Relaxed structures from a DFT study of an adlayer of CH3CH(CH2)CH3 on Al/Ni-terminated NiAl(110)

They can include metastable forms and reference structures, such as a clean host or a free molecule. Learned potentials proposed many of the starting structures, and made any amorphous part.

A slab (Al32C20H45Ni32), relaxed in rev-vdW-DF2 with the first 32 atoms held:
129
Lattice="9.9787 0 0 -3.3262 9.408 0 0 0 25" pbc="T T F"
Ni 0 0 6
Al 2.495 0 6
Ni 4.989 0 6
Al 7.484 0 6
Al -0.832 2.352 6
Ni 1.663 2.352 6
Al 4.158 2.352 6
Ni 6.652 2.352 6
Ni -1.663 4.704 6
Al 0.832 4.704 6
Ni 3.326 4.704 6
Al 5.821 4.704 6
Al -2.495 7.056 6
Ni 0 7.056 6
Al 2.495 7.056 6
Ni 4.989 7.056 6
Al 0.832 1.176 8.037
Ni 3.326 1.176 8.037
Al 5.821 1.176 8.037
Ni 8.316 1.176 8.037
Ni 0 3.528 8.037
Al 2.495 3.528 8.037
Ni 4.989 3.528 8.037
Al 7.484 3.528 8.037
Al -0.832 5.88 8.037
Ni 1.663 5.88 8.037
Al 4.158 5.88 8.037
Ni 6.653 5.88 8.037
Ni -1.663 8.232 8.037
Al 0.832 8.232 8.037
Ni 3.326 8.232 8.037
Al 5.821 8.232 8.037
Al 7.477 0.009 10.026
Al -0.831 2.367 10.007
Al 4.143 2.37 10.041
Ni -0.034 7.016 10.043
Ni 5.021 7.109 10.014
Al 7.481 7.061 10.026
Al -0.857 9.388 10.001
Ni 1.67 9.391 9.994
Ni -0.002 0.028 10.118
Ni 1.658 2.324 10.093
Ni 6.669 2.449 10.097
Ni -1.658 4.705 10.149
Al 0.819 4.712 10.059
Ni 3.255 4.667 10.09
Al 5.8 4.718 10.066
Al 2.488 7.059 10.065
Ni 3.24 1.075 11.89
Al 5.757 1.223 11.948
Ni 8.329 1.241 11.854
Ni 0.019 3.446 11.906
Ni -1.709 8.249 11.934
Ni 4.962 3.558 12.028
Ni 1.643 5.875 12.015
Al 4.144 5.936 11.951
Ni 6.669 5.943 11.957
Al 0.806 8.245 12.017
Ni 3.293 8.329 12.038
Al 2.515 3.455 12.244
Al 5.766 8.223 12.226
Al -0.83 5.95 12.301
Al 7.461 3.58 12.438
Al 0.78 1.182 12.685
H 1.546 5.356 13.806
H 3.398 9.001 13.838
H 4.862 3.821 13.871
C 4.4 8.488 13.917
C 3.737 3.685 13.977
C 0.498 5.748 13.983
H 3.936 0.792 14.165
H 7.538 1.802 14.292
H 3.421 4.689 14.315
H 5.019 9.326 14.283
C 7.788 2.879 14.366
H 0.02 4.842 14.394
H 5.762 6.024 14.404
H 8.881 2.896 14.495
H -1.134 7.897 14.516
H -2.812 9.005 14.575
C 0.813 0.652 14.711
H 3.426 6.765 14.724
H 1.396 7.56 14.672
H 5.399 1.619 14.751
H 1.898 0.593 14.868
C 4.343 1.415 14.986
C 4.237 7.45 15.036
H 2.48 2.397 15.12
C 3.533 2.693 15.141
C 0.665 6.828 15.076
H 7.828 5.466 15.161
H 6.072 3.747 15.318
C 5.48 6.624 15.289
C -0.59 7.604 15.426
H 6.34 7.264 15.524
C 7.101 3.484 15.601
H 0.601 3.266 15.669
H 9.034 1.145 15.844
H 4.312 0.81 15.906
C 0.143 1.137 16.009
C 7.8 4.768 16.006
H -0.33 8.515 15.981
H 5.322 5.94 16.135
H -1.27 7.027 16.063
H 2.239 5.788 16.192
H 2.841 8.674 16.197
H -1.147 4.559 16.311
C 3.804 8.157 16.327
C 1.249 6.229 16.359
C 0.564 2.526 16.483
C 3.764 3.358 16.508
H 6.53 1.59 16.578
H 4.732 3.864 16.573
H 4.551 8.909 16.616
H 2.989 4.106 16.711
H 0.589 5.441 16.749
C 7.015 2.545 16.816
H 1.554 2.482 16.947
H 7.3 5.263 16.852
H 6.795 8.547 16.96
H 1.344 6.996 17.142
C 0.426 0.176 17.179
H 8.008 2.322 17.224
H 3.705 7.447 17.162
H 3.725 2.611 17.319
H -0.119 2.903 17.258
H 1.499 0.183 17.429
H 6.437 3.02 17.625
H -0.126 0.493 18.081

A slab (Al32C24H54Ni32), relaxed in rev-vdW-DF2 with the first 32 atoms held:
142
Lattice="9.9787 0 0 -3.3262 9.408 0 0 0 25" pbc="T T F"
Ni 0 0 6
Al 2.495 0 6
Ni 4.989 0 6
Al 7.484 0 6
Al -0.832 2.352 6
Ni 1.663 2.352 6
Al 4.158 2.352 6
Ni 6.652 2.352 6
Ni -1.663 4.704 6
Al 0.832 4.704 6
Ni 3.326 4.704 6
Al 5.821 4.704 6
Al -2.495 7.056 6
Ni 0 7.056 6
Al 2.495 7.056 6
Ni 4.989 7.056 6
Al 0.832 1.176 8.037
Ni 3.326 1.176 8.037
Al 5.821 1.176 8.037
Ni 8.316 1.176 8.037
Ni 0 3.528 8.037
Al 2.495 3.528 8.037
Ni 4.989 3.528 8.037
Al 7.484 3.528 8.037
Al -0.832 5.88 8.037
Ni 1.663 5.88 8.037
Al 4.158 5.88 8.037
Ni 6.653 5.88 8.037
Ni -1.663 8.232 8.037
Al 0.832 8.232 8.037
Ni 3.326 8.232 8.037
Al 5.821 8.232 8.037
Al 2.483 0.02 10.037
Al -0.832 2.355 10.024
Ni 1.685 2.417 10.043
Al 4.173 2.409 10.006
Al 0.823 4.716 10.047
Al 5.798 4.734 10.041
Ni 8.252 4.66 10.023
Al 7.455 7.041 10.037
Ni 0.018 7.086 10.008
Al 4.122 9.371 10.046
Ni 4.975 0.038 10.107
Ni 6.67 2.346 10.106
Ni 3.323 4.733 10.067
Al 2.503 7.067 10.078
Ni 4.955 7.059 10.124
Ni 6.606 9.316 10.08
Ni 8.365 1.086 11.868
Al 0.826 1.204 11.934
Ni 3.407 1.316 11.874
Al -0.87 5.89 11.919
Ni -1.731 8.206 11.945
Ni -0.071 3.588 11.954
Ni 4.989 3.636 11.953
Ni 1.696 5.877 11.987
Ni 6.539 5.925 11.993
Ni 3.385 8.117 12.058
Al 0.794 8.224 12.08
Al 5.85 1.161 12.154
Al 2.432 3.542 12.23
Al 7.425 3.578 12.222
Al 5.873 8.27 12.778
Al 4.127 5.755 13.072
H 3.312 1.389 13.708
H -1.527 8.473 13.669
C 2.404 2.053 13.78
H -0.418 3.085 13.804
C -0.405 8.297 13.767
C 6.537 0.274 13.936
H 1.535 1.361 13.92
H 1.438 6.11 13.916
H 3.259 8.552 13.928
C 8.469 3.255 13.995
H 7.224 5.748 13.993
H 7.569 0.552 14.195
H -0.143 9.244 14.236
H 8.146 2.242 14.255
H 5.241 2.727 14.274
H -0.927 6.398 14.493
H 0.461 0.051 14.711
H 1.077 4.231 14.668
H 4.585 0.38 14.782
C 1.164 6.675 14.84
C -0.242 7.194 14.8
C 6.419 8.609 14.826
H 6.215 4.623 14.89
H 1.851 7.519 14.916
H 7.062 7.722 14.879
C 7.149 5.184 14.953
C 5.587 0.711 15.069
H 3.387 3.405 15.11
H -0.733 4.877 15.091
H 3.603 7.077 15.132
C 5.595 2.215 15.19
C 2.53 2.723 15.165
C 8.336 4.275 15.16
C 4.171 6.142 15.199
H 5.211 6.474 15.267
H 6.613 2.551 15.377
C 1.269 3.49 15.449
H 0.438 2.782 15.461
H 1.335 6.007 15.686
H 7.066 5.916 15.762
H 8.485 1.467 15.869
H 4.984 2.534 16.035
H 4.677 8.422 16.105
H 3.534 1.048 16.198
C -0.594 7.633 16.224
H -1.493 8.246 16.248
C 5.703 8.79 16.192
C 2.699 1.732 16.319
H 3.037 4.668 16.332
H 1.798 1.113 16.413
H 1.291 3.983 16.432
C 5.855 0.138 16.465
C 3.771 5.443 16.548
H 2.705 8.471 16.454
C 8.986 0.838 16.608
H 0.025 1.223 16.741
C 8.316 3.839 16.651
H 5.592 4.196 16.688
H 0.228 8.222 16.655
H 6.712 0.625 16.935
H 7.453 3.224 16.931
H -0.744 6.759 16.879
H -0.761 3.313 16.967
H 4.995 0.324 17.128
H 6.599 7.011 17.182
H 2.831 2.273 17.271
C 4.913 4.762 17.318
H 8.252 4.758 17.256
H 2.13 6.767 17.273
C 6.335 8.053 17.39
H 8.477 0.972 17.575
C 3.089 6.348 17.596
H -2.736 8.565 17.742
H 5.512 5.5 17.87
H 3.741 7.178 17.903
H 4.494 4.07 18.068
H 5.627 8.056 18.234
H 2.886 5.748 18.5

A slab (Al32C24H54Ni32), relaxed in rev-vdW-DF2 with the first 32 atoms held:
142
Lattice="9.9787 0 0 -3.3262 9.408 0 0 0 25" pbc="T T F"
Ni 0 0 6
Al 2.495 0 6
Ni 4.989 0 6
Al 7.484 0 6
Al -0.832 2.352 6
Ni 1.663 2.352 6
Al 4.158 2.352 6
Ni 6.652 2.352 6
Ni -1.663 4.704 6
Al 0.832 4.704 6
Ni 3.326 4.704 6
Al 5.821 4.704 6
Al -2.495 7.056 6
Ni 0 7.056 6
Al 2.495 7.056 6
Ni 4.989 7.056 6
Al 0.832 1.176 8.037
Ni 3.326 1.176 8.037
Al 5.821 1.176 8.037
Ni 8.316 1.176 8.037
Ni 0 3.528 8.037
Al 2.495 3.528 8.037
Ni 4.989 3.528 8.037
Al 7.484 3.528 8.037
Al -0.832 5.88 8.037
Ni 1.663 5.88 8.037
Al 4.158 5.88 8.037
Ni 6.653 5.88 8.037
Ni -1.663 8.232 8.037
Al 0.832 8.232 8.037
Ni 3.326 8.232 8.037
Al 5.821 8.232 8.037
Al 2.481 0.028 9.995
Al 9.131 2.358 10.035
Al 5.8 4.741 10.026
Ni 8.278 4.7 9.996
Ni 0.062 7.116 10.026
Al 7.464 7.055 10.022
Al 4.112 9.381 10.018
Ni 1.676 2.42 10.076
Al 4.143 2.369 10.059
Ni 6.636 2.351 10.065
Al 0.829 4.713 10.054
Ni 3.33 4.713 10.07
Al 2.523 7.066 10.087
Ni 6.566 9.347 10.057
Ni 1.637 9.384 10.09
Ni 4.974 7.073 10.168
Ni -1.615 8.24 11.85
Ni 3.323 1.1 11.932
Ni 8.296 1.082 11.893
Al 0.804 1.168 11.939
Ni 5.014 3.643 11.938
Al -0.814 5.918 11.909
Al 5.804 1.163 12.05
Ni -0.068 3.559 11.982
Ni 1.745 5.876 11.962
Ni 6.58 5.925 11.966
Al 7.471 3.594 12.086
Ni 3.393 8.164 12.051
Al 2.501 3.482 12.253
Al 0.821 8.202 12.532
Al 5.972 8.269 12.584
Al 4.112 5.858 13.005
C 6.866 0.419 13.731
H 7.162 5.993 13.776
H 5.118 2.717 13.877
H -0.35 3.218 13.89
C 8.552 3.523 13.888
H 3.628 8.708 13.868
H 7.899 0.761 13.956
H 3.162 1.558 14.116
C 2.425 2.384 14.069
H 1.295 4.723 14.094
H 1.443 1.903 14.224
H 8.071 2.587 14.187
H 0.841 0.06 14.303
H 0.623 6.524 14.316
H -0.848 7.485 14.291
C 0.246 7.551 14.442
C 6.744 8.689 14.528
H 4.966 0.304 14.63
H 6.157 4.797 14.638
C 7.059 5.404 14.726
H -2.622 7.79 14.652
C 5.883 0.872 14.842
C 5.557 2.345 14.83
H -0.825 5.32 14.886
H 6.453 2.929 15.025
H 3.549 3.954 15.009
C 8.32 4.606 14.96
H 3.187 7.064 15.005
C 1.476 4.389 15.131
C 4.077 6.415 15.116
H 4.943 7.088 15.059
C 2.617 3.407 15.209
H 8.949 1.72 15.434
H 0.569 3.905 15.491
H 6.895 6.139 15.517
H 4.843 2.563 15.624
H 3.648 0.737 15.743
H 1.652 5.282 15.732
H 5.024 8.771 15.84
C 0.498 7.97 15.9
C 6.081 9.047 15.886
H -1.192 9.295 15.928
H 1.583 8.045 16.042
H 0.561 1.448 16.121
C 9.496 1.124 16.165
C -0.145 9.3 16.242
C 6.314 0.569 16.281
C 8.308 4.082 16.415
H 3.307 8.944 16.416
H 5.494 4.219 16.478
H 3.139 5.119 16.541
H 7.132 1.228 16.591
H 7.534 3.323 16.578
C 3.973 5.81 16.558
C 2.654 2.871 16.666
H -0.715 3.641 16.72
H 1.987 2.021 16.813
H 0.41 5.962 16.846
H -1.122 6.846 16.812
C -0.037 6.956 16.924
H 5.474 0.754 16.968
H 3.65 2.556 17.002
H 6.707 7.256 17.021
H 8.098 4.908 17.107
C 5.13 5 17.145
C 6.657 8.344 17.125
H 9.113 1.372 17.166
H 3.218 0.085 17.326
H 2.319 3.653 17.366
H 5.983 5.625 17.434
H 2.586 7.287 17.429
H -2.32 8.706 17.375
C 3.556 6.826 17.641
H 4.295 7.621 17.789
H 0.15 7.323 17.948
H 6.019 8.561 17.997
H 4.781 4.508 18.068
H 3.454 6.296 18.604

A slab (Al32C24H54Ni32), relaxed in rev-vdW-DF2 with the first 32 atoms held:
142
Lattice="9.9787 0 0 -3.3262 9.408 0 0 0 25" pbc="T T F"
Ni 0 0 6
Al 2.495 0 6
Ni 4.989 0 6
Al 7.484 0 6
Al -0.832 2.352 6
Ni 1.663 2.352 6
Al 4.158 2.352 6
Ni 6.652 2.352 6
Ni -1.663 4.704 6
Al 0.832 4.704 6
Ni 3.326 4.704 6
Al 5.821 4.704 6
Al -2.495 7.056 6
Ni 0 7.056 6
Al 2.495 7.056 6
Ni 4.989 7.056 6
Al 0.832 1.176 8.037
Ni 3.326 1.176 8.037
Al 5.821 1.176 8.037
Ni 8.316 1.176 8.037
Ni 0 3.528 8.037
Al 2.495 3.528 8.037
Ni 4.989 3.528 8.037
Al 7.484 3.528 8.037
Al -0.832 5.88 8.037
Ni 1.663 5.88 8.037
Al 4.158 5.88 8.037
Ni 6.653 5.88 8.037
Ni -1.663 8.232 8.037
Al 0.832 8.232 8.037
Ni 3.326 8.232 8.037
Al 5.821 8.232 8.037
Al 2.478 0 9.985
Ni 1.708 2.395 10.038
Al 4.183 2.374 10.029
Al 0.861 4.724 10.02
Ni 3.352 4.742 10.043
Al 5.829 4.718 10.04
Al 7.462 7.017 10.013
Ni 0.038 7.096 10.028
Ni 6.569 9.325 10.037
Al 4.115 9.377 10.025
Al -0.817 2.345 10.086
Ni 6.676 2.358 10.113
Ni 8.321 4.639 10.07
Al 2.522 7.078 10.065
Ni 1.636 9.387 10.068
Ni 4.984 7.057 10.179
Ni -1.678 8.216 11.831
Ni 8.32 1.01 11.92
Al 0.808 1.137 11.921
Ni 3.314 1.14 11.864
Al -0.831 5.915 11.943
Ni 1.736 5.963 11.934
Ni 0.144 3.608 11.991
Ni 5.025 3.602 11.952
Ni 6.626 5.866 11.978
Ni 3.368 8.159 12.042
Al 5.785 1.148 12.063
Al 2.575 3.584 12.104
Al 7.557 3.509 12.262
Al 0.77 8.179 12.551
Al 5.953 8.193 12.69
Al 4.16 5.84 12.916
C 6.736 0.367 13.761
H 2.793 1.53 13.788
H 4.72 2.453 13.909
H 0.334 3.961 13.928
C 1.436 4.111 13.867
H 7.163 5.74 13.92
H 3.502 8.656 13.866
H 7.773 0.692 13.99
H 1.568 5.186 14.101
H 1.053 1.557 14.233
C 8.117 3.142 14.229
H 9.064 2.583 14.258
H -0.523 6.914 14.305
H 7.368 2.413 14.521
C -0.019 7.885 14.492
H -0.846 8.607 14.484
H -2.714 9.308 14.481
C 2.07 1.793 14.595
H -2.665 7.609 14.679
C 6.615 8.451 14.675
H 4.937 0.059 14.809
H 6.014 4.75 14.836
H 3.271 7.178 14.826
C 5.763 0.77 14.915
C 5.131 2.143 14.889
C 6.985 5.249 14.908
C 2.096 3.253 14.974
C 3.989 6.359 14.999
H 3.133 3.6 15.051
H -0.929 4.842 15.127
H 4.972 6.835 15.069
H 5.831 2.914 15.202
C 8.103 4.292 15.226
H 2.276 1.125 15.433
H 4.307 2.14 15.608
H 6.912 6.039 15.651
H 9.296 1.402 15.836
H 1.682 7.806 15.835
C 0.589 7.811 15.92
H 0.486 5.657 16.005
H 4.935 8.49 16.056
C 6.015 8.653 16.096
H 2.575 5.335 16.174
C 6.392 0.654 16.302
H 0.403 2.993 16.298
H 4.742 3.9 16.251
H 7.285 1.28 16.352
C 1.441 3.318 16.366
C 3.564 5.749 16.364
H 3.781 0.536 16.512
C 9.588 0.66 16.588
C 0.182 6.516 16.605
H 3.345 9.041 16.558
C 7.953 3.873 16.705
H -0.908 6.473 16.72
H 0.673 0.801 16.814
H 1.444 4.298 16.841
H 6.97 3.421 16.888
C 0.18 8.947 16.865
H 1.964 2.629 17.048
H 8.71 3.155 17.036
C 4.428 4.645 16.971
H -0.907 8.94 17.021
H 5.704 1.02 17.079
H 6.225 6.704 17.14
H -2.313 7.732 17.194
C 6.57 7.739 17.2
H 2.627 7.524 17.339
H 8.028 4.755 17.361
H 5.334 5.054 17.439
H 9.029 0.866 17.515
C 3.36 6.741 17.534
H 0.631 6.422 17.606
H 3.869 4.13 17.77
H 4.297 7.217 17.844
H 0.651 8.807 17.852
H 6.257 8.121 18.187
H 2.991 6.173 18.405

A slab (Al32C24H54Ni32), relaxed in rev-vdW-DF2 with the first 32 atoms held:
142
Lattice="9.9787 0 0 -3.3262 9.408 0 0 0 25" pbc="T T F"
Ni 0 0 6
Al 2.495 0 6
Ni 4.989 0 6
Al 7.484 0 6
Al -0.832 2.352 6
Ni 1.663 2.352 6
Al 4.158 2.352 6
Ni 6.652 2.352 6
Ni -1.663 4.704 6
Al 0.832 4.704 6
Ni 3.326 4.704 6
Al 5.821 4.704 6
Al -2.495 7.056 6
Ni 0 7.056 6
Al 2.495 7.056 6
Ni 4.989 7.056 6
Al 0.832 1.176 8.037
Ni 3.326 1.176 8.037
Al 5.821 1.176 8.037
Ni 8.316 1.176 8.037
Ni 0 3.528 8.037
Al 2.495 3.528 8.037
Ni 4.989 3.528 8.037
Al 7.484 3.528 8.037
Al -0.832 5.88 8.037
Ni 1.663 5.88 8.037
Al 4.158 5.88 8.037
Ni 6.653 5.88 8.037
Ni -1.663 8.232 8.037
Al 0.832 8.232 8.037
Ni 3.326 8.232 8.037
Al 5.821 8.232 8.037
Al -0.823 2.338 10.039
Ni 1.707 2.39 10.009
Al 4.209 2.407 10.017
Al 0.848 4.713 10.008
Ni 3.34 4.747 10.023
Al 7.461 7.028 10.049
Ni 0.013 7.062 10.001
Al 2.508 7.07 10.024
Al -0.845 9.39 10.03
Ni 4.998 0.037 10.124
Ni 8.292 4.615 10.073
Al 5.824 4.722 10.073
Ni 4.983 7.048 10.05
Ni 6.608 9.306 10.054
Al 4.132 9.382 10.085
Ni 6.664 2.354 10.183
Ni 3.35 1.304 11.825
Ni 8.334 1.126 11.912
Al 0.805 1.173 11.912
Ni 0.057 3.573 11.937
Al -0.886 5.894 11.928
Ni 1.731 5.945 11.912
Ni 4.987 3.645 12.006
Ni 6.543 5.928 12.028
Ni 3.361 8.064 11.999
Ni -1.785 8.21 11.99
Al 2.543 3.598 12.093
Al 0.766 8.213 12.08
Al 5.799 1.16 12.36
Al 7.494 3.562 12.387
Al 5.739 8.32 12.835
Al 4.17 5.816 13.152
C 1.239 4.046 13.724
H -1.559 8.612 13.745
H 0.154 3.755 13.771
C -0.452 8.373 13.766
H 2.798 1.651 13.912
H 1.22 5.119 13.94
H 7.287 5.827 14.113
H 1.742 6.893 14.082
H -0.052 9.332 14.1
H 2.833 8.821 14.242
C 6.143 0.517 14.313
H 1.07 1.482 14.354
H 8.826 2.452 14.366
C 7.995 3.173 14.373
H 7.192 0.762 14.531
H 4.649 2.828 14.469
H -0.752 6.412 14.536
C 2.046 1.87 14.697
H 7.114 2.599 14.656
H 0.329 0.003 14.771
C 1.932 3.353 14.911
C -0.235 7.33 14.861
H 6.807 7.694 14.912
C 6.228 8.624 14.88
H 2.937 3.787 14.964
H 6.139 4.872 15.041
C 1.224 7.035 15.045
C 7.125 5.341 15.101
H 3.542 7.172 15.171
H 4.249 0.437 15.297
H -0.807 4.754 15.26
C 4.104 6.238 15.291
C 8.177 4.304 15.391
H 5.14 6.566 15.37
C 5.203 0.953 15.455
C 4.911 2.437 15.468
H 1.706 7.874 15.548
H 2.317 1.321 15.61
H 1.387 6.145 15.653
H 5.788 2.986 15.81
H 7.107 6.117 15.869
H 8.553 1.59 16.016
H 4.107 2.663 16.179
H 0.286 2.962 16.207
C 1.208 3.537 16.245
C -0.773 7.753 16.231
H -1.789 8.139 16.173
H 4.466 8.611 16.172
C 5.533 8.851 16.255
H 2.957 4.791 16.427
H 0.95 4.573 16.492
C 8.997 0.881 16.715
C 3.673 5.574 16.652
H -0.137 8.543 16.662
H 0.087 1.117 16.836
C 5.646 0.578 16.878
C 8.061 3.943 16.896
H 5.581 4.477 16.888
H -0.759 6.907 16.939
H 2.582 8.93 16.989
H 1.816 3.131 17.072
H 7.177 3.331 17.113
H 6.513 1.175 17.188
H 6.222 6.968 17.222
H -1.058 3.404 17.296
H 2 6.891 17.352
C 6.102 8.033 17.43
C 4.779 4.894 17.485
H 7.965 4.872 17.482
H 4.829 0.795 17.588
H 8.525 1.028 17.699
C 2.961 6.486 17.678
H -2.903 8.431 17.751
H 3.602 7.324 17.981
H 4.345 4.073 18.08
H 5.229 5.593 18.202
H 5.43 8.127 18.297
H 2.764 5.892 18.586

A slab (Al32C28H63Ni32), relaxed in rev-vdW-DF2 with the first 32 atoms held:
155
Lattice="9.9787 0 0 -3.3262 9.408 0 0 0 25" pbc="T T F"
Ni 0 0 6
Al 2.495 0 6
Ni 4.989 0 6
Al 7.484 0 6
Al -0.832 2.352 6
Ni 1.663 2.352 6
Al 4.158 2.352 6
Ni 6.652 2.352 6
Ni -1.663 4.704 6
Al 0.832 4.704 6
Ni 3.326 4.704 6
Al 5.821 4.704 6
Al -2.495 7.056 6
Ni 0 7.056 6
Al 2.495 7.056 6
Ni 4.989 7.056 6
Al 0.832 1.176 8.037
Ni 3.326 1.176 8.037
Al 5.821 1.176 8.037
Ni 8.316 1.176 8.037
Ni 0 3.528 8.037
Al 2.495 3.528 8.037
Ni 4.989 3.528 8.037
Al 7.484 3.528 8.037
Al -0.832 5.88 8.037
Ni 1.663 5.88 8.037
Al 4.158 5.88 8.037
Ni 6.653 5.88 8.037
Ni -1.663 8.232 8.037
Al 0.832 8.232 8.037
Ni 3.326 8.232 8.037
Al 5.821 8.232 8.037
Al 7.533 0.025 10.016
Ni 1.655 2.256 10.04
Al 4.143 2.299 10.011
Ni 3.348 4.684 10.016
Al 5.849 4.734 10.012
Al 2.508 7.017 10.028
Al -2.48 7.088 10.048
Ni 1.694 9.391 9.968
Ni 0.009 0.005 10.085
Al -0.825 2.344 10.08
Ni 6.671 2.381 10.073
Al 0.844 4.683 10.064
Ni -0.022 6.985 10.09
Ni 5.006 7.097 10.072
Al -0.82 9.398 10.065
Ni -1.636 4.723 10.159
Ni 4.968 3.537 11.805
Ni 6.634 5.973 11.899
Al 0.836 8.238 11.94
Ni 3.383 8.29 11.851
Al 5.81 1.129 12.016
Ni 8.397 1.079 12.013
Ni 0.058 3.458 11.969
Al 2.479 3.463 11.985
Ni 1.711 5.853 11.996
Ni -1.75 8.342 11.985
Ni 3.387 1.133 12.089
Al 4.149 5.857 12.131
Al 7.457 3.512 12.178
Al -0.83 5.974 12.371
Al 5.736 8.152 12.817
Al 0.984 1.177 12.99
H 7.796 1.117 13.834
H 5.052 3.885 13.85
C 4.532 1.269 13.887
H 5.571 1.685 13.929
C 3.022 5.817 13.943
H 1.934 6.046 13.983
H 2.106 8.092 13.967
H 3.969 2.172 14.142
C 7.61 3.806 14.17
H -1.3 4.021 14.189
H 0.423 4.475 14.273
C -0.64 6.788 14.322
H 3.498 6.751 14.27
H 0.362 7.24 14.274
H 7.104 4.754 14.376
H -1.333 7.644 14.409
H 9.223 1.805 14.671
H 2.761 3.82 14.712
C 8.176 1.527 14.81
C 4.816 4.369 14.824
H 6.816 7.186 14.784
H 1.255 2.722 14.922
H 5.408 5.29 14.856
C 6.011 7.931 14.907
C 2.212 8.628 14.926
H 3.217 9.063 14.903
H 2.49 1.503 15.014
C 1.408 1.644 15.045
C 3.364 4.713 14.951
C 4.475 0.278 15.062
H 6.305 2.427 15.139
H 6.542 8.878 15.075
H 0.163 9.197 15.06
C 7.353 2.722 15.202
C 0.266 4.711 15.341
H 8.122 0.697 15.511
H 5.136 3.711 15.636
C -0.665 5.888 15.565
H -1.687 5.52 15.701
H 2.169 7.89 15.738
H -0.091 3.806 15.832
H 1.236 4.94 15.756
H 4.36 6.919 15.883
C 5.234 7.496 16.197
H -1.872 8.552 16.187
C 4.662 0.977 16.416
H -0.168 1.117 16.451
C 0.921 1.239 16.463
H 5.676 1.373 16.526
C 3.144 5.054 16.462
H 6.527 5.737 16.484
H 3.956 1.808 16.562
H 2.579 5.979 16.637
C 7.548 3.086 16.691
H 0.666 7.129 16.814
H 3.896 9.182 16.801
H 8.528 3.518 16.922
C -0.249 6.525 16.908
C -1.791 9.341 16.937
H 6.786 3.803 17.029
H 2.615 4.24 16.968
H 4.104 5.158 16.975
C 6.107 6.566 17.059
H 2.593 0.064 17.179
H 4.529 0.257 17.244
C 4.694 8.544 17.189
H 7.446 2.184 17.317
H -1.022 7.16 17.343
H 0.769 3.245 17.424
H 6.942 7.12 17.502
C 1.207 2.256 17.587
H -0.039 5.725 17.639
H 5.491 9.184 17.592
H 2.29 2.381 17.744
H 5.53 6.143 17.898
H -2.286 8.994 17.859
H 4.257 8.001 18.044
H 0.791 1.867 18.534
H 5.123 2.249 18.968
H 3.106 0.8 19.395
H 2.551 9.097 19.434
H 1.054 7.991 19.601
C 1.486 8.992 19.643
C 4.748 2.063 19.986
C 3.991 0.735 20.066
H 4.1 2.906 20.27
H 5.612 2.055 20.669
C 3.398 0.518 21.482
H -0.485 8.98 21.536
H 2.71 1.34 21.735
H 4.201 0.486 22.233
